Relaxed crystal structures

FeCrTiS4 (Imma), relaxed in r2SCAN:
{"group": "Imma", "cell": {"a": 7.106, "b": 7.102, "c": 10.104}, "sites": [["Fe", "4e", 0, 0.25, 0.1228], ["Cr", "4b", 0, 0, 0.5], ["Ti", "4d", 0.25, 0.25, 0.75], ["S", "8h", 0, 0.9917, 0.2592], ["S", "8i", 0.2694, 0.25, 0.9939]]}

Mn2CrTiS6 (C2), relaxed in r2SCAN:
{"group": "C2", "cell": {"a": 5.953, "b": 10.456, "c": 5.919, "beta": 90.96}, "sites": [["Mn", "2a", 0, 0, 0], ["Mn", "2b", 0, 0.6678, 0.5], ["Cr", "2a", 0, 0.6651, 0], ["Ti", "2a", 0, 0.3272, 0], ["S", "4c", 0.1648, 0.8293, 0.7665], ["S", "4c", 0.1688, 0.1672, 0.7612], ["S", "4c", 0.1657, 0.5005, 0.7725]]}
